Relaxed crystal structures

V3Tc2F14 (P-1), relaxed in r2SCAN+U:
{"group": "P-1", "cell": {"a": 4.996, "b": 9.245, "c": 5.615, "alpha": 88.6, "beta": 89.81, "gamma": 75.01}, "sites": [["V", "1a", 0, 0, 0], ["V", "2i", 0.6619, 0.7101, 0.2093], ["Tc", "2i", 0.8432, 0.2951, 0.2949], ["F", "2i", 0.0785, 0.0896, 0.3135], ["F", "2i", 0.2966, 0.783, 0.0054], ["F", "2i", 0.727, 0.9105, 0.1639], ["F", "2i", 0.5626, 0.2358, 0.4892], ["F", "2i", 0.8753, 0.6481, 0.9038], ["F", "2i", 0.9931, 0.3537, 0.5851], ["F", "2i", 0.3916, 0.5001, 0.748]]}

OsVF8 (P-1), relaxed in r2SCAN+U:
{"group": "P-1", "cell": {"a": 5.416, "b": 4.975, "c": 5.605, "alpha": 89.57, "beta": 121.4, "gamma": 89.9}, "sites": [["V", "1a", 0, 0, 0], ["Os", "1e", 0.5, 0.5, 0], ["F", "2i", 0.2468, 0.3143, 0.1087], ["F", "2i", 0.2459, 0.8244, 0.8885], ["F", "2i", 0.2129, 0.8648, 0.3325], ["F", "2i", 0.724, 0.6422, 0.3561]]}

VTcF6 (Fm-3m), relaxed in r2SCAN+U:
{"group": "Fm-3m", "cell": {"a": 7.936}, "sites": [["Tc", "4a", 0, 0, 0], ["V", "4b", 0.5, 0.5, 0.5], ["F", "24e", 0.2452, 0, 0]]}

V3Tc2F15 (Cc), relaxed in r2SCAN+U:
{"group": "Cc", "cell": {"a": 9.699, "b": 5.129, "c": 21.218, "beta": 95.21}, "sites": [["V", "4a", 0, 0.2449, 0], ["V", "4a", 0.0995, 0.2498, 0.2976], ["V", "4a", 0.1981, 0.2514, 0.5944], ["Tc", "4a", 0.2995, 0.2499, 0.8994], ["Tc", "4a", 0.399, 0.25, 0.1961], ["F", "4a", 0.0102, 0.4425, 0.2217], ["F", "4a", 0.0465, 0.128, 0.6473], ["F", "4a", 0.0867, 0.43, 0.0708], ["F", "4a", 0.112, 0.0551, 0.5197], ["F", "4a", 0.1478, 0.3789, 0.9465], ["F", "4a", 0.1903, 0.0557, 0.3738], ["F", "4a", 0.214, 0.4339, 0.8259], ["F", "4a", 0.2525, 0.1245, 0.2464], ["F", "4a", 0.2887, 0.443, 0.6716], ["F", "4a", 0.3139, 0.063, 0.1231], ["F", "4a", 0.3486, 0.3756, 0.5434], ["F", "4a", 0.386, 0.0673, 0.974], ["F", "4a", 0.4099, 0.4357, 0.4219], ["F", "4a", 0.4472, 0.1316, 0.8505], ["F", "4a", 0.4842, 0.4326, 0.2712]]}
